Relaxed surfaces of PbSe2 (I4/mcm)

Miller indices refer to the conventional cell with roughly a = 6.5 Å, c = 7.8 Å. A slab's termination, or an adsorbate's site, needn't be the most stable one. Unless it was free, the lattice is the bulk crystal's, which may come from another functional.

A (112) slab with Se12 beyond the crystal's formula (6 Pb and 24 Se atoms), relaxed in r2SCAN+rVV10:
30
Lattice="5.9747 0 0 0 9.1144 0 0 0 32.1028" pbc="T T F"
Se 0.926 1.117 8.437
Se 1.421 2.962 9.813
Se 2.785 7.919 10.134
Se 0.451 8.602 10.051
Se 2.995 5.639 10.228
Se 3.433 2.372 10.836
Se 5.379 6.718 12.378
Pb 3.228 4.527 12.936
Pb 3.419 9.004 13.047
Se 0.131 3.469 13.123
Se 0.26 1.16 13.283
Se 1.148 6.941 13.944
Se 2.807 2.166 15.279
Pb 0.729 4.504 15.98
Se 3.638 8.008 16.013
Pb 0.681 0.053 16.123
Se 3.746 5.664 16.09
Se 4.578 2.392 16.823
Se 0.262 6.73 18.159
Se 1.15 3.397 18.819
Se 1.279 1.088 18.98
Pb 3.966 4.667 19.056
Pb 4.157 0.03 19.167
Se 2.006 6.953 19.724
Se 3.952 2.185 21.267
Se 4.39 8.033 21.875
Se 4.599 5.753 21.969
Se 0.959 5.069 22.052
Se 5.963 1.595 22.289
Se 0.484 3.44 23.666

A (112) slab with Se12 beyond the crystal's formula (6 Pb and 24 Se atoms), relaxed in r2SCAN+rVV10:
30
Lattice="5.9747 0 0 0 9.1144 0 0 0 32.1028" pbc="T T F"
Se 1.022 1.083 8.387
Se 1.472 2.91 9.793
Se 0.508 8.559 9.978
Se 2.836 7.887 10.142
Se 3.032 5.606 10.212
Se 3.482 2.335 10.839
Se 5.4 6.718 12.367
Pb 3.271 4.51 12.917
Pb 3.435 9.01 13.038
Se 0.176 3.456 13.122
Se 0.276 1.138 13.249
Se 1.165 6.913 13.935
Se 2.811 2.181 15.276
Pb 0.725 4.502 15.987
Se 3.653 8.008 16.017
Pb 0.685 0.055 16.116
Se 3.731 5.664 16.086
Se 4.574 2.376 16.827
Se 0.245 6.759 18.168
Se 1.134 3.42 18.854
Se 1.234 1.101 18.981
Pb 3.949 4.662 19.064
Pb 4.114 0.047 19.185
Se 1.985 6.954 19.736
Se 3.902 2.222 21.264
Se 4.353 8.065 21.891
Se 4.549 5.784 21.961
Se 0.902 5.113 22.125
Se 5.912 1.647 22.309
Se 0.388 3.474 23.716

A (112) slab with Pb beyond the crystal's formula (16 Pb and 30 Se atoms), relaxed in r2SCAN+rVV10:
46
Lattice="5.9747 0 0 0 18.2287 0 0 0 24.7973" pbc="T T F"
Se 4.283 15.964 7.159
Se 5.263 12.479 7.902
Se 5.26 1.201 8.025
Se 5.215 10.088 8.01
Pb 2.595 13.712 7.991
Pb 2.57 18.192 8.018
Se 5.176 3.592 8.089
Pb 2.003 8.91 8.203
Pb 1.961 4.73 8.275
Se 5.85 6.826 8.612
Se 0.123 16.004 8.685
Se 1.901 11.308 10.033
Se 1.878 2.326 10.152
Pb 5.718 13.618 10.644
Se 2.826 14.751 10.702
Se 2.776 17.134 10.71
Pb 5.65 0.101 10.755
Pb 5.515 8.945 10.778
Pb 5.476 4.646 10.865
Se 2.645 8.017 10.928
Se 2.644 5.657 10.984
Se 3.726 11.4 11.549
Se 3.649 2.302 11.737
Se 5.257 15.927 13.06
Se 5.18 6.828 13.248
Se 0.288 12.571 13.813
Se 0.287 10.212 13.87
Pb 3.431 13.582 13.932
Pb 3.392 9.283 14.019
Pb 3.256 18.128 14.042
Se 0.155 1.095 14.087
Se 0.105 3.478 14.096
Pb 3.188 4.61 14.154
Se 1.054 15.903 14.645
Se 1.031 6.921 14.765
Se 2.808 2.224 16.112
Se 3.057 11.403 16.186
Pb 0.971 13.499 16.522
Pb 0.928 9.318 16.594
Se 3.73 14.637 16.708
Pb 0.361 0.037 16.779
Pb 0.337 4.517 16.806
Se 3.692 8.141 16.787
Se 3.646 17.028 16.773
Se 3.643 5.749 16.895
Se 4.624 2.265 17.639

A (112) slab with Se4 beyond the crystal's formula (8 Pb and 20 Se atoms), relaxed in r2SCAN+rVV10:
28
Lattice="5.9747 0 0 0 9.1144 0 0 0 27.7444" pbc="T T F"
Se 4.974 8.657 6.955
Pb 3.431 5.453 8.088
Se 3.875 1.219 8.161
Se 5.269 3.191 8.155
Se 5.814 6.985 8.462
Se 1.752 2.44 10.216
Se 2.492 5.663 10.785
Pb 5.941 9.072 10.864
Se 2.762 8.021 10.968
Pb 5.654 4.262 11.061
Se 3.532 2.158 11.795
Se 5.319 6.966 13.067
Se 0.117 1.092 13.788
Pb 3.172 9.049 13.845
Pb 3.236 4.623 13.9
Se 0.315 3.465 13.956
Se 1.088 6.705 14.677
Se 2.876 2.399 15.949
Pb 0.753 0.295 16.684
Se 3.646 5.651 16.776
Pb 0.466 4.599 16.88
Se 3.916 8.008 16.96
Se 4.656 2.117 17.528
Se 0.594 6.686 19.283
Se 1.139 1.366 19.59
Se 2.533 3.338 19.583
Pb 2.977 8.219 19.656
Se 1.434 5.015 20.789

A (112) slab with Se4 beyond the crystal's formula (14 Pb and 32 Se atoms), relaxed in r2SCAN+rVV10:
46
Lattice="9.1144 0 0 0 11.9494 0 0 0 24.7973" pbc="T T F"
Se 6.912 7.649 7.304
Se 7.153 1.735 7.423
Se 1.102 6.833 7.921
Se 1.162 0.901 7.982
Pb 4.657 9.378 8.018
Se 3.491 0.7 8.065
Pb 4.87 3.388 8.08
Se 3.448 6.72 8.09
Pb 9.098 9.503 8.193
Se 6.739 5.857 8.83
Se 6.817 11.87 8.826
Se 2.463 4.123 10.081
Se 2.381 10.047 10.141
Pb 0.077 6.093 10.629
Pb 0.149 0.447 10.719
Se 5.677 9.296 10.735
Pb 4.543 0.348 10.852
Se 5.732 3.292 10.868
Pb 4.469 6.293 10.875
Se 8.044 9.123 10.879
Se 8.082 3.184 11.03
Se 2.269 2.408 11.682
Se 2.149 8.297 11.71
Se 6.846 0.635 13.115
Se 6.966 6.695 13.087
Se 1.033 11.808 13.768
Pb 4.571 2.695 13.945
Se 1.071 5.87 13.918
Pb 4.645 8.699 13.922
Se 3.383 11.701 13.929
Pb 8.965 2.597 14.078
Se 3.437 5.697 14.062
Pb 9.038 8.9 14.168
Se 6.733 4.945 14.656
Se 6.652 10.869 14.716
Se 2.298 3.123 15.972
Se 2.375 9.136 15.968
Pb 0.016 5.489 16.605
Se 5.624 2.343 16.733
Se 5.667 8.272 16.707
Pb 4.244 11.605 16.717
Se 7.952 2.142 16.815
Pb 4.457 5.615 16.779
Se 8.013 8.159 16.876
Se 1.961 1.308 17.374
Se 2.202 7.343 17.493

A (112) slab with Pb beyond the crystal's formula (18 Pb and 34 Se atoms), relaxed in r2SCAN+rVV10:
52
Lattice="5.9747 0 0 0 18.2287 0 0 0 29.1557" pbc="T T F"
Pb 2.43 17.72 7.833
Se 5.935 16.514 8.063
Se 1.644 11.394 9.243
Se 1.75 2.048 9.269
Se 2.471 7.992 9.945
Pb 0.12 13.991 9.974
Pb 5.863 4.411 10.233
Se 2.638 5.633 10.209
Pb 5.845 9.33 10.15
Se 2.913 14.737 10.374
Se 2.759 17.098 10.543
Pb 5.828 18.075 10.466
Se 3.454 11.569 10.771
Se 3.503 2.314 10.888
Se 5.231 6.644 12.159
Se 5.468 15.788 12.526
Pb 3.079 9.112 12.693
Se 0.068 12.635 12.788
Se 0.225 10.237 12.899
Se 0.067 3.453 12.961
Pb 3.042 4.659 12.986
Pb 3.145 13.573 13.119
Pb 3.401 0.17 13.293
Se 0.483 1.142 13.372
Se 1.07 6.944 13.696
Se 1.315 16.141 14.006
Se 2.594 11.202 15.149
Se 2.839 2.17 15.46
Se 3.426 7.972 15.783
Pb 0.508 8.944 15.863
Pb 0.764 13.77 16.037
Pb 0.867 4.456 16.169
Se 3.842 5.661 16.194
Se 3.683 17.106 16.257
Se 3.841 14.708 16.367
Pb 0.83 0.002 16.463
Se 4.415 11.555 16.63
Se 4.653 2.47 16.996
Se 0.406 6.8 18.267
Se 0.455 15.774 18.385
Se 1.15 10.245 18.612
Pb 4.055 9.268 18.689
Se 0.996 12.606 18.782
Se 1.271 3.481 18.946
Pb 4.02 4.703 18.923
Pb 4.039 18.013 19.006
Se 1.437 1.122 19.211
Pb 3.789 13.352 19.181
Se 2.159 7.067 19.887
Se 2.265 15.949 19.912
Se 3.948 10.83 21.093
Pb 1.479 9.623 21.323

A (112) slab with Pb2 beyond the crystal's formula (18 Pb and 32 Se atoms), relaxed in r2SCAN+rVV10:
50
Lattice="5.9747 0 0 0 18.2287 0 0 0 29.1557" pbc="T T F"
Pb 2.911 1.274 8.34
Se 0.32 2.13 8.344
Se 1.654 11.386 9.294
Se 2.627 7.869 10.062
Pb 5.958 9.116 10.135
Se 2.684 14.849 10.119
Pb 5.656 4.253 10.229
Se 2.578 5.483 10.157
Pb 5.962 13.626 10.173
Se 2.667 17.227 10.365
Pb 5.692 0.16 10.484
Se 3.494 11.425 10.788
Se 3.428 2.169 10.919
Se 5.283 6.832 12.238
Se 5.356 15.878 12.472
Pb 3.147 9.058 12.809
Se 0.196 10.205 12.845
Se 0.148 12.587 12.859
Pb 3.112 13.681 12.918
Pb 3.059 4.635 12.957
Se 0.216 3.468 13.058
Se 0.299 1.107 13.201
Pb 3.192 18.219 13.232
Se 1.101 6.852 13.796
Se 1.185 15.957 14.019
Se 2.723 11.386 15.137
Se 2.807 2.262 15.36
Pb 0.717 9.124 15.924
Se 3.609 8.008 15.955
Se 3.693 5.646 16.098
Pb 0.85 4.48 16.198
Pb 0.797 13.662 16.238
Pb 0.762 0.056 16.347
Se 3.76 14.756 16.296
Se 3.713 17.138 16.311
Se 4.527 11.465 16.684
Se 4.6 2.282 16.918
Se 0.481 6.945 18.236
Se 0.414 15.918 18.367
Pb 4.192 8.955 18.671
Se 1.241 10.116 18.791
Pb 4.228 4.862 18.927
Pb 3.926 -0.001 19.021
Se 1.331 3.631 18.998
Se 1.225 12.494 19.037
Pb 3.922 13.717 18.982
Se 1.282 1.245 19.094
Se 2.255 15.958 19.862
Se 3.589 6.985 20.812
Pb 0.997 7.84 20.815

A (112) slab with Se6 beyond the crystal's formula (8 Pb and 22 Se atoms), relaxed in r2SCAN+rVV10:
30
Lattice="5.9747 0 0 0 9.1144 0 0 0 30.5669" pbc="T T F"
Se 4.177 7.317 8.828
Pb 2.572 5.096 9.313
Se 4.501 1.35 9.481
Se 2.214 1.509 9.51
Se 5.212 3.636 9.487
Se 0.075 6.837 10.179
Se 1.749 2.523 11.717
Pb 5.445 4.781 12.221
Se 2.565 5.71 12.191
Pb 5.931 8.984 12.274
Se 2.882 8.068 12.469
Se 3.618 2.062 13.061
Se 5.276 7.024 14.541
Se 0.065 1.1 15.205
Pb 3.313 4.561 15.305
Pb 3.095 9.11 15.262
Se 0.368 3.457 15.362
Se 1.131 6.647 16.026
Se 2.79 2.496 17.505
Se 3.526 5.603 18.098
Pb 0.477 4.688 18.293
Pb 0.963 8.891 18.346
Se 3.843 7.962 18.376
Se 4.658 2.034 18.85
Se 0.357 6.835 20.388
Se 1.196 0.921 21.08
Se 4.194 3.048 21.057
Se 1.906 3.207 21.086
Pb 3.835 8.576 21.254
Se 2.231 6.355 21.739

A (112) slab with Pb beyond the crystal's formula (10 Pb and 18 Se atoms), relaxed in r2SCAN+rVV10:
28
Lattice="5.9747 0 0 0 9.1144 0 0 0 29.1557" pbc="T T F"
Pb 2.62 0.007 7.483
Se 5.271 0.681 7.456
Se 1.728 2.064 9.345
Pb 5.55 0.143 10.144
Se 2.405 7.941 10.131
Se 2.784 5.592 10.222
Pb 5.932 4.497 10.265
Se 3.522 2.406 10.91
Se 5.291 6.609 12.315
Pb 3.2 0.033 12.999
Se 0.083 3.447 12.977
Pb 3.115 4.646 13.096
Se 0.364 1.091 13.242
Se 1.105 6.981 13.858
Se 2.803 2.134 15.298
Se 3.545 8.023 15.914
Pb 0.794 4.468 16.06
Se 3.826 5.667 16.178
Pb 0.708 9.081 16.156
Se 4.593 2.506 16.84
Se 0.387 6.709 18.246
Se 1.125 3.523 18.933
Pb 3.952 4.617 18.89
Se 1.503 1.173 19.025
Pb 4.333 8.971 19.011
Se 2.181 7.051 19.811
Se 4.613 8.434 21.7
Pb 1.289 9.108 21.673

A (001) slab (4 Pb and 8 Se atoms), relaxed in RPBE with the first 7 atoms held:
12
Lattice="6.5774 0 0 0 6.5774 0 0 0 22.4527" pbc="T T F"
Pb 0 0 6.303
Se 2.297 0.706 8.02
Se 5.871 2.297 8.02
Se 0.706 4.28 8.02
Se 4.28 5.871 8.02
Pb 3.289 3.289 9.785
Pb 0 0 10.168
Se 3.998 0.991 11.93
Se 0.99 2.58 11.933
Se 5.591 3.993 11.926
Se 2.585 5.591 11.929
Pb 3.29 3.289 13.642

A (112) slab with N added as an adsorbate (1 N, 6 Pb and 12 Se atoms), relaxed in RPBE with the first 11 atoms held:
19
Lattice="6.1451 0 0 0 9.3018 0 0 0 22.0786" pbc="T T F"
Se 4.235 6.976 6.127
Se 5.155 1.125 6.773
Se 5.155 3.525 6.773
Pb 2.489 4.69 6.891
Pb 2.489 9.263 6.891
Se 6.127 6.976 7.618
Se 1.769 2.325 8.969
Pb 5.728 0.031 9.789
Pb 5.728 4.62 9.789
Se 2.655 5.76 9.789
Se 2.655 8.192 9.789
Se 3.585 2.319 10.555
Se 5.203 6.966 12.097
Se 0.035 1.11 12.814
Se 0.02 3.511 12.795
Pb 2.949 4.874 12.788
Pb 2.959 9.031 12.793
N 2.143 6.954 13.593
Se 0.441 6.954 14.113

A (112) slab with N added as an adsorbate (1 N, 6 Pb and 12 Se atoms), relaxed in RPBE with the first 11 atoms held:
19
Lattice="6.1451 0 0 0 9.3018 0 0 0 22.0786" pbc="T T F"
Se 4.235 6.976 6.127
Se 5.155 1.125 6.773
Se 5.155 3.525 6.773
Pb 2.489 4.69 6.891
Pb 2.489 9.263 6.891
Se 6.127 6.976 7.618
Se 1.769 2.325 8.969
Pb 5.728 0.031 9.789
Pb 5.728 4.62 9.789
Se 2.655 5.76 9.789
Se 2.655 8.192 9.789
Se 3.607 2.38 10.526
Se 5.215 7.068 12.193
Pb 3.375 0.086 12.692
Se 6.041 3.599 12.745
Pb 2.615 4.529 12.776
Se 0.127 1.161 13.048
N 0.186 7.863 13.428
Se 1.748 7.078 13.993

A (112) slab (6 Pb and 12 Se atoms), relaxed in RPBE with the first 11 atoms held:
18
Lattice="6.1451 0 0 0 9.3018 0 0 0 22.0786" pbc="T T F"
Se 4.235 6.976 6.127
Se 5.155 1.125 6.773
Se 5.155 3.525 6.773
Pb 2.489 4.69 6.891
Pb 2.489 9.263 6.891
Se 6.127 6.976 7.618
Se 1.769 2.325 8.969
Pb 5.728 0.031 9.789
Pb 5.728 4.62 9.789
Se 2.655 5.76 9.789
Se 2.655 8.192 9.789
Se 3.547 2.328 10.604
Se 5.339 6.973 11.948
Pb 2.821 4.698 12.693
Pb 2.83 9.258 12.69
Se 0.179 1.122 12.813
Se 0.172 3.522 12.801
Se 1.072 6.977 13.461

A (110) slab (16 Pb and 32 Se atoms), relaxed in r2SCAN+rVV10:
48
Lattice="7.7277 0 0 0 9.1144 0 0 0 32.6487" pbc="T T F"
Pb 5.796 0 7.597
Pb 5.796 4.557 7.597
Se 7.601 2.279 8.321
Se 3.991 6.836 8.321
Se 3.919 1.092 9.425
Se 3.919 3.465 9.425
Se 7.673 5.65 9.425
Se 7.673 8.022 9.425
Se 7.692 2.279 10.687
Se 3.9 6.836 10.687
Pb 5.796 0 11.678
Pb 5.796 4.557 11.678
Pb 1.932 0 11.849
Pb 1.932 4.557 11.849
Se 3.827 2.279 12.833
Se 0.037 6.836 12.833
Se 0.067 1.092 14.057
Se 0.067 3.465 14.057
Se 3.797 5.649 14.057
Se 3.797 8.022 14.057
Se 3.839 2.279 15.21
Se 0.025 6.836 15.21
Pb 1.932 0 16.278
Pb 1.932 4.557 16.278
Pb 5.796 0 16.371
Pb 5.796 4.557 16.371
Se 7.703 2.279 17.439
Se 3.888 6.836 17.439
Se 3.931 1.092 18.592
Se 3.931 3.465 18.592
Se 7.661 5.649 18.592
Se 7.661 8.022 18.592
Se 7.691 2.279 19.816
Se 3.901 6.836 19.816
Pb 5.796 0 20.8
Pb 5.796 4.557 20.8
Pb 1.932 0 20.971
Pb 1.932 4.557 20.971
Se 3.828 2.279 21.961
Se 0.036 6.836 21.961
Se 0.055 1.092 23.224
Se 0.055 3.465 23.224
Se 3.809 5.65 23.224
Se 3.809 8.022 23.224
Se 3.737 2.279 24.328
Se 0.127 6.836 24.328
Pb 1.932 0 25.052
Pb 1.932 4.557 25.052

A (411) slab (14 Pb and 28 Se atoms), relaxed in r2SCAN+rVV10:
42
Lattice="10.0625 0 0 3.2243 10.4102 0 0 0 24.8101" pbc="T T F"
Se 3.748 10.393 7.334
Se 6.503 0.842 7.63
Pb 9.675 8.273 7.775
Se 6.658 7.397 7.882
Se 12.696 8.632 8.416
Pb 6.653 10.249 8.41
Se 4.625 4.582 8.676
Se 10.614 5.747 9.061
Pb 10.53 2.373 9.152
Se 7.579 1.692 9.532
Pb 7.607 5.19 9.665
Se 3.538 2.891 9.909
Pb 4.601 7.11 10.049
Se 8.783 9.208 10.383
Se 1.524 0.104 10.701
Se 11.687 6.409 11.053
Pb 11.79 9.537 11.247
Se 7.715 7.477 11.571
Se 9.678 3.574 11.788
Pb 5.672 1.641 12.078
Se 5.654 4.658 12.111
Se 2.602 0.764 12.699
Pb 2.584 3.782 12.732
Se 8.641 1.849 13.022
Se 3.765 8.356 13.239
Pb 9.752 6.296 13.563
Se 9.855 9.424 13.757
Se 6.731 5.319 14.11
Se 2.696 6.625 14.427
Pb 6.879 8.723 14.762
Se 4.717 2.532 14.901
Pb 0.648 0.233 15.145
Se 10.739 3.73 15.278
Pb 7.788 3.05 15.658
Se 10.928 10.086 15.75
Se 3.631 0.841 16.134
Pb 4.826 5.584 16.4
Se 8.846 7.201 16.394
Se 4.821 8.436 16.928
Pb 11.868 7.56 17.035
Se 1.753 4.581 17.18
Se 7.732 5.44 17.476

A (100) slab (10 Pb and 20 Se atoms), relaxed in r2SCAN+rVV10:
30
Lattice="6.4448 0 0 0 7.7277 0 0 0 30.5321" pbc="T T F"
Pb 0 5.796 7.639
Se 2.84 4.666 7.657
Se 3.605 6.926 7.657
Se 0.858 0.022 9.547
Se 5.586 3.842 9.547
Pb 3.222 5.796 10.364
Pb 3.222 1.932 10.653
Se 5.634 0.026 11.258
Se 0.811 3.838 11.258
Se 2.378 0.059 12.832
Se 4.067 3.805 12.832
Pb 0 5.796 13.569
Pb 0 1.932 13.684
Se 2.365 3.88 14.486
Se 4.08 7.711 14.486
Se 5.587 3.88 16.046
Se 0.858 7.711 16.046
Pb 3.222 1.932 16.848
Pb 3.222 5.796 16.963
Se 5.601 0.059 17.7
Se 0.844 3.805 17.7
Se 2.412 0.026 19.274
Se 4.033 3.838 19.274
Pb 0 1.932 19.879
Pb 0 5.796 20.168
Se 4.081 0.022 20.985
Se 2.364 3.842 20.985
Se 6.063 4.666 22.875
Pb 3.222 5.796 22.893
Se 0.382 6.926 22.875

A (323) slab (16 Pb and 32 Se atoms), relaxed in r2SCAN+rVV10 with the first 18 atoms held:
48
Lattice="10.0625 0 0 0.9035 10.8606 0 0 0 25.434" pbc="T T F"
Se 4.666 1.066 10.737
Se 7.633 6.436 10.706
Pb 7.675 0.049 10.881
Pb 0.58 6.913 11.616
Se 0.623 0.526 11.791
Se 3.59 5.896 11.76
Se 9.697 3.935 12.205
Se 2.602 9.304 12.174
Pb 2.644 2.917 12.35
Pb 5.611 9.782 13.084
Se 8.621 8.764 13.229
Se 5.654 3.395 13.26
Se 6.729 1.312 13.643
Se 4.666 6.803 13.674
Pb 7.675 5.786 13.818
Pb 9.739 1.789 14.553
Se 2.687 0.772 14.697
Se 0.623 6.263 14.728
Se 6.501 2.734 7.369
Se 9.416 8.15 7.422
Pb 6.745 9.235 7.481
Se 5.507 6.107 7.624
Se 7.596 0.707 7.868
Pb 8.304 5.403 8.054
Se 3.551 0.061 8.908
Pb 0.707 1.163 8.941
Se 1.477 5.618 8.977
Se 2.506 3.527 9.295
Se 10.541 8.988 9.319
Pb 3.755 7.69 9.352
Pb 5.471 3.981 9.727
Se 8.678 3.007 10.282
Se 6.571 8.502 10.309
Se 1.684 4.197 15.125
Se 9.64 9.692 15.152
Pb 2.785 8.718 15.707
Se 7.778 3.711 16.115
Pb 4.501 5.009 16.082
Se 5.749 9.172 16.139
Pb 6.645 0.675 16.493
Se 3.801 1.778 16.526
Se 6.778 7.081 16.457
Pb 10.014 7.295 17.38
Se 9.819 1.132 17.566
Se 2.748 6.592 17.81
Pb 1.511 3.464 17.953
Se 8.902 4.549 18.012
Se 1.755 9.965 18.065

A (211) slab (10 Pb and 20 Se atoms), relaxed in r2SCAN+rVV10:
30
Lattice="5.9747 0 0 1.5216 9.9468 0 0 0 26.5722" pbc="T T F"
Se 4.207 2.809 7.395
Se 0.844 0.337 7.539
Pb 4.113 5.671 7.637
Se 6.863 6.389 8.228
Se 4.147 8.973 8.329
Pb 1.534 3.057 8.484
Pb 4.693 0.866 9.547
Se 3.413 5.093 10.336
Se 6.714 7.572 10.259
Se 1.739 1.275 10.886
Se 5.232 3.773 11.026
Pb 3.676 8.16 11.203
Pb 1.173 5.58 12.681
Se 1.757 2.414 12.945
Se 5.847 9.8 12.877
Se 4.218 5.938 13.628
Se 1.65 8.499 13.695
Pb 4.802 2.771 13.891
Pb 2.299 0.191 15.369
Se 0.743 4.578 15.547
Se 4.236 7.077 15.686
Se 2.562 3.259 16.237
Se 5.235 0.779 16.313
Pb 1.282 7.486 17.025
Pb 4.441 5.294 18.088
Se 3.349 9.325 18.243
Se 5.087 1.963 18.344
Pb 1.861 2.68 18.936
Se 5.131 8.015 19.033
Se 1.768 5.543 19.177

A (310) slab (12 Pb and 24 Se atoms), relaxed in r2SCAN+rVV10:
36
Lattice="7.7277 0 0 -3.8639 10.1902 0 0 0 26.7344" pbc="T T F"
Pb -1.545 8.64 7.491
Se -0.078 0.296 7.67
Se 3.752 2.395 7.763
Se 3.915 0.313 8.873
Se -0.011 6.613 9.074
Se 3.935 8.41 9.196
Se 0.059 1.853 9.423
Pb 2.117 4.045 9.62
Pb 5.751 4.192 9.612
Se 3.973 6.218 10.888
Se 0.012 7.731 11.167
Pb -1.941 10.115 11.19
Pb 2.003 10.109 11.33
Se 3.887 2.495 11.478
Se -0.043 4.107 11.896
Se -0.075 2.044 13.077
Se 3.858 8.541 13.189
Pb -1.986 6.098 13.303
Pb 1.986 6.13 13.431
Se 3.87 3.687 13.546
Se 0.075 10.185 13.658
Se 0.043 8.121 14.838
Se 3.841 9.733 15.256
Pb 5.725 2.12 15.404
Pb 1.941 2.113 15.544
Se -0.012 4.497 15.567
Se 3.754 6.011 15.846
Pb 1.977 8.036 17.123
Pb -2.117 8.183 17.114
Se 3.805 0.185 17.311
Se 3.793 3.818 17.538
Se 0.011 5.615 17.66
Se -0.051 1.725 17.861
Se 3.976 9.833 18.971
Se 3.941 1.742 19.064
Pb 1.545 3.588 19.243

A (111) slab (24 Pb and 48 Se atoms), relaxed in r2SCAN+rVV10:
72
Lattice="10.0625 0 0 1.8069 16.2521 0 0 0 26.1963" pbc="T T F"
Se 10.254 11.533 7.213
Se 9.201 13.623 7.208
Se 5.417 0.196 8.101
Se 1.286 8.288 8.076
Se 7.434 6.313 8.189
Se 3.312 14.458 8.154
Pb 2.555 0.885 8.415
Pb 10.216 5.574 8.448
Pb 8.465 9.215 8.37
Pb 6.278 13.579 8.358
Se 9.486 0.932 9.201
Se 5.293 9.035 9.245
Se 4.289 11.159 9.172
Se 8.364 3.001 9.255
Pb 1.329 10.759 9.79
Pb 9.271 14.977 9.79
Se 2.396 3.768 9.992
Pb 5.466 2.423 10.11
Pb 3.112 7.007 10.147
Se 8.221 11.839 10.105
Se 6.341 5.752 10.194
Se 2.221 13.929 10.175
Se 9.233 8.623 11.134
Se 3.27 0.387 11.173
Se 10.274 6.501 11.175
Se 6.157 14.538 11.153
Pb 0.298 0.153 12.004
Se 1.339 3.224 12.041
Pb 4.163 12.36 11.972
Se 7.367 1.212 12.088
Pb 8.271 4.216 12.091
Pb 6.255 8.235 12.059
Se 3.279 9.278 12.094
Se 7.143 11.325 12.141
Se 5.311 3.919 13.072
Se 4.254 6.02 13.063
Se 11.23 12.068 13.133
Se 10.172 14.169 13.124
Se 6.309 0.623 14.109
Se 8.341 6.763 14.055
Se 2.142 8.81 14.102
Pb 9.228 9.853 14.138
Pb 7.213 13.872 14.105
Pb 3.316 1.682 14.192
Pb 1.257 5.728 14.224
Se 4.082 14.864 14.156
Se 0.344 1.448 15.024
Se 9.326 3.549 15.043
Se 5.209 11.587 15.022
Se 6.25 9.465 15.062
Se 3.199 4.159 16.021
Pb 2.309 11.08 16.049
Se 9.143 12.335 16.002
Se 7.262 6.249 16.091
Pb 10.018 15.665 16.087
Se 3.025 14.319 16.205
Pb 6.213 3.111 16.406
Pb 4.092 7.329 16.407
Se 7.119 15.087 16.942
Se 4.19 0.904 16.995
Se 1.132 6.929 17.024
Se 10.19 9.053 16.952
Pb 5.267 12.514 17.749
Pb 1.058 0.951 17.781
Pb 9.205 4.509 17.838
Pb 7.018 8.872 17.826
Se 2.109 3.63 18.042
Se 8.049 11.775 18.007
Se 8.259 1.64 18.095
Se 4.134 9.8 18.121
Se 6.282 4.465 18.988
Se 5.23 6.555 18.983

A (312) slab (12 Pb and 24 Se atoms), relaxed in r2SCAN+rVV10:
36
Lattice="5.9747 0 0 -1.9544 14.901 0 0 0 25.3121" pbc="T T F"
Se 1.46 2.266 7.2
Se -0.313 10.976 7.719
Pb 0.384 14.726 8.186
Pb 1.415 7.044 8.385
Se 1.556 9.898 8.665
Se 4.214 7.428 9.022
Se 1.817 3.635 9.089
Se 4.39 1.34 9.55
Pb 3.997 11.669 9.914
Pb 4.841 4.416 9.954
Se -1.741 14.834 10.237
Se 4.198 8.84 10.932
Se 0.696 12.58 10.851
Se 0.89 6.478 11.184
Pb 2.169 2.091 11.666
Pb 1.251 9.676 11.669
Se 2.675 5.182 12.066
Se 5.181 2.838 12.474
Se 0.793 13.886 12.838
Se 3.3 11.543 13.246
Pb 4.724 7.049 13.643
Pb 3.805 14.633 13.646
Se -0.89 10.247 14.128
Se 1.777 7.885 14.38
Se 5.279 4.145 14.461
Se 1.741 1.891 15.075
Pb 1.978 5.056 15.398
Pb 1.134 12.308 15.358
Se 3.539 0.484 15.762
Se 4.158 13.089 16.223
Se 1.761 9.297 16.29
Se 4.419 6.827 16.647
Pb 4.56 9.68 16.927
Pb 5.59 1.999 17.126
Se 0.313 5.749 17.593
Se -1.46 14.458 18.112

A (101) slab (12 Pb and 24 Se atoms), relaxed in r2SCAN+rVV10:
36
Lattice="6.4448 0 0 0 10.0625 0 0 0 29.2684" pbc="T T F"
Pb 6.187 4.323 7.555
Se 5.527 1.529 7.844
Se 2.244 6.216 7.76
Se 0.838 0.506 9.064
Se 4.092 5.581 9.102
Pb 0.312 7.512 9.655
Pb 3.282 2.178 9.787
Se 0.71 4.46 10.2
Se 4.051 9.48 10.23
Se 5.624 3.328 11.633
Se 2.417 8.392 11.561
Pb 6.383 0.322 12.045
Pb 3.366 5.303 12.21
Se 5.617 7.333 12.72
Se 2.362 2.35 12.769
Se 4.073 1.287 14.031
Se 0.853 6.298 14.041
Pb 3.276 8.366 14.61
Pb 0.053 3.246 14.658
Se 0.851 0.263 15.237
Se 4.075 5.314 15.227
Se 2.395 4.279 16.548
Se 5.584 9.263 16.499
Pb 0.143 6.31 17.059
Pb 3.16 1.228 17.223
Se 2.401 8.285 17.636
Se 5.639 3.221 17.707
Se 0.828 2.132 19.038
Se 3.933 7.153 19.069
Pb 0.06 9.434 19.481
Pb 3.534 4.101 19.613
Se 4.061 1.044 20.205
Se 0.869 6.032 20.166
Se 2.305 0.021 21.424
Se 5.466 5.396 21.509
Pb 2.965 7.29 21.714

A (215) slab (16 Pb and 32 Se atoms), relaxed in r2SCAN+rVV10:
48
Lattice="10.8981 0 0 1.3699 10.8117 0 0 0 24.6355" pbc="T T F"
Se 5.775 8.473 7.297
Se 2.789 9.994 7.292
Pb 10.907 9.201 7.604
Se 10.105 4.505 7.74
Se 7.762 7.281 7.795
Pb 3.294 7.241 7.92
Pb 7.263 4.466 8.541
Se 2.459 3.572 8.677
Se 10.944 6.409 8.875
Se 4.42 2.31 9.035
Se 8.349 10.462 8.991
Pb 10.973 2.041 9.268
Pb 4.866 10.234 9.459
Se 7.748 1.546 10.157
Se 4.935 5.697 10.311
Se 11.437 9.466 10.352
Pb 8.684 7.883 10.57
Se 2.567 8.282 10.651
Pb 1.849 5.291 11.139
Se 8.127 4.736 11.312
Se 5.753 7.604 11.451
Se 10.161 3.591 11.733
Se 1.498 0.872 11.775
Pb 5.519 2.796 11.766
Pb 9.428 0.772 12.87
Se 2.55 2.696 12.86
Se 6.156 10.788 12.903
Se 10.564 6.775 13.184
Se 8.189 9.644 13.324
Pb 3.569 9.088 13.496
Se 2.851 6.098 13.985
Pb 7.632 6.496 14.065
Se 4.88 4.914 14.283
Se 11.381 8.682 14.325
Se 7.198 2.022 14.478
Pb 0.553 4.146 15.176
Pb 3.973 1.527 15.367
Se 10.526 1.258 15.6
Se 7.968 3.917 15.644
Se 5.373 7.971 15.761
Se 2.96 10.807 15.958
Pb 9.054 9.914 16.094
Pb 2.125 7.138 16.716
Se 8.555 7.099 16.841
Se 6.212 9.874 16.895
Pb 5.409 5.178 17.032
Se 2.63 4.386 17.344
Se 10.542 5.907 17.339
